Relaxed structures: P6/mmm Li3N(10-10) on R-3m NaInSe2(01-12)

2 cells of Li3N(10-10) on 1 of NaInSe2(01-12), with [0001] along [2-1-10]; the film is strained by +3.3% and +0.7% in the plane and −0.1% along its normal. The learned potential PET-MAD placed the film on the substrate, for up to three pairs of terminations. DFT then relaxed up to 6 Å on each side of the interface, with the rest of the substrate held and the rest of the film rigid, and the same atoms of each slab alone.

The interface (7 In, 48 Li, 16 N, 7 Na and 14 Se atoms), relaxed in r2SCAN+rVV10:
92
Lattice="3.9795 0 0 0 7.27 0 0 0 61.44" pbc="T T F"
Se 0.026 5.424 6.578
In 2.011 4.713 8.141
Na 0.008 0.602 8.186
Se 3.974 3.268 9.621
Se 1.995 6.663 9.985
Na 1.991 1.908 11.424
In 0.002 5.431 11.451
Se 1.99 4.356 13.02
Se 0 0.382 13.133
Na 0 2.913 14.711
In 1.99 6.548 14.711
Se 0 5.445 16.29
Se 1.99 1.471 16.402
In 0 0.367 17.981
Na 1.99 4.003 17.981
Se 1.99 6.534 19.559
Se 0 2.56 19.672
In 1.99 1.457 21.251
Na 0 5.092 21.251
Se 0 0.353 22.829
Se 1.99 3.65 22.942
In 0.002 2.565 24.502
Na 1.99 6.165 24.489
Se 1.993 1.38 26.062
Se 0 4.845 26.231
In 1.997 3.503 27.689
Na 0.005 0.178 27.941
Se 0.012 2.903 29.421
Li 2.028 4.6 30.92
Li 2.023 1.305 30.973
Li 0.036 6.623 31.867
Li 0.033 2.979 32.046
N 2.026 6.636 31.996
N 2.022 2.983 32.187
Li 2.02 1.174 33.093
Li 2.018 4.822 33.059
Li 2.045 6.626 34.121
Li 2.041 3.004 34.162
Li 0.046 4.822 35.147
Li 0.047 1.178 35.153
N 2.037 1.17 35.182
N 2.036 4.828 35.177
Li 2.034 3 36.214
Li 2.034 6.636 36.214
Li 2.034 1.183 37.251
Li 2.034 4.818 37.251
Li 0.043 3 38.293
N 2.031 3 38.294
Li 0.043 6.635 38.293
N 2.031 6.635 38.294
Li 2.034 1.183 39.336
Li 2.034 4.818 39.336
Li 2.034 3 40.373
Li 2.034 6.635 40.373
Li 0.043 1.182 41.415
N 2.031 1.182 41.416
Li 0.043 4.817 41.415
N 2.031 4.817 41.416
Li 2.034 3 42.458
Li 2.034 6.636 42.458
Li 2.034 1.183 43.495
Li 2.034 4.818 43.495
Li 0.043 3 44.537
N 2.031 3 44.538
Li 0.043 6.635 44.537
N 2.031 6.635 44.538
Li 2.034 1.183 45.58
Li 2.034 4.818 45.58
Li 2.034 3 46.617
Li 2.034 6.635 46.617
Li 0.043 1.182 47.659
N 2.031 1.182 47.66
Li 0.043 4.817 47.659
N 2.031 4.817 47.66
Li 2.034 3 48.702
Li 2.034 6.636 48.702
Li 2.034 1.183 49.739
Li 2.034 4.818 49.739
Li 0.045 2.999 50.76
N 2.033 2.998 50.765
Li 0.045 6.634 50.76
N 2.033 6.633 50.765
Li 2.03 1.179 51.804
Li 2.03 4.814 51.804
Li 2.042 2.995 52.818
Li 2.042 6.63 52.818
Li 0.05 1.177 53.909
N 2.038 1.178 53.863
Li 0.05 4.812 53.909
N 2.038 4.813 53.863
Li 2.039 2.993 54.907
Li 2.039 6.628 54.907

The strained slab of P6/mmm Li3N(10-10) alone (48 Li and 16 N atoms), relaxed in r2SCAN+rVV10:
64
Lattice="3.9795 0 0 0 7.27 0 0 0 38.4" pbc="T T F"
Li 2.038 1.193 7.27
Li 2.038 4.825 7.271
Li 0.047 3.011 8.268
N 2.035 3.015 8.315
Li 0.048 6.646 8.273
N 2.035 6.65 8.316
Li 2.034 1.198 9.36
Li 2.034 4.836 9.361
Li 2.047 3.016 10.37
Li 2.048 6.652 10.373
Li 0.054 1.2 11.416
N 2.043 1.201 11.411
Li 0.054 4.835 11.416
N 2.043 4.837 11.412
Li 2.042 3.02 12.436
Li 2.042 6.655 12.436
Li 2.043 1.203 13.473
Li 2.043 4.838 13.473
Li 0.051 3.02 14.515
N 2.039 3.019 14.516
Li 0.051 6.655 14.515
N 2.039 6.654 14.516
Li 2.042 1.203 15.558
Li 2.042 4.838 15.558
Li 2.043 3.02 16.595
Li 2.043 6.655 16.595
Li 0.051 1.202 17.637
N 2.039 1.202 17.639
Li 0.051 4.837 17.637
N 2.039 4.837 17.639
Li 2.042 3.02 18.68
Li 2.042 6.655 18.68
Li 2.043 1.203 19.717
Li 2.043 4.838 19.717
Li 0.051 3.02 20.759
N 2.039 3.019 20.761
Li 0.051 6.655 20.759
N 2.039 6.654 20.761
Li 2.042 1.203 21.802
Li 2.042 4.838 21.802
Li 2.043 3.02 22.839
Li 2.043 6.655 22.839
Li 0.051 1.202 23.881
N 2.039 1.202 23.883
Li 0.051 4.837 23.881
N 2.039 4.837 23.883
Li 2.042 3.02 24.924
Li 2.042 6.655 24.924
Li 2.043 1.203 25.961
Li 2.043 4.838 25.961
Li 0.053 3.018 26.983
N 2.041 3.018 26.988
Li 0.053 6.653 26.983
N 2.041 6.653 26.988
Li 2.039 1.199 28.027
Li 2.039 4.834 28.027
Li 2.05 3.015 29.041
Li 2.05 6.65 29.041
Li 0.058 1.197 30.131
N 2.046 1.198 30.086
Li 0.058 4.832 30.131
N 2.046 4.833 30.086
Li 2.047 3.013 31.13
Li 2.047 6.648 31.13
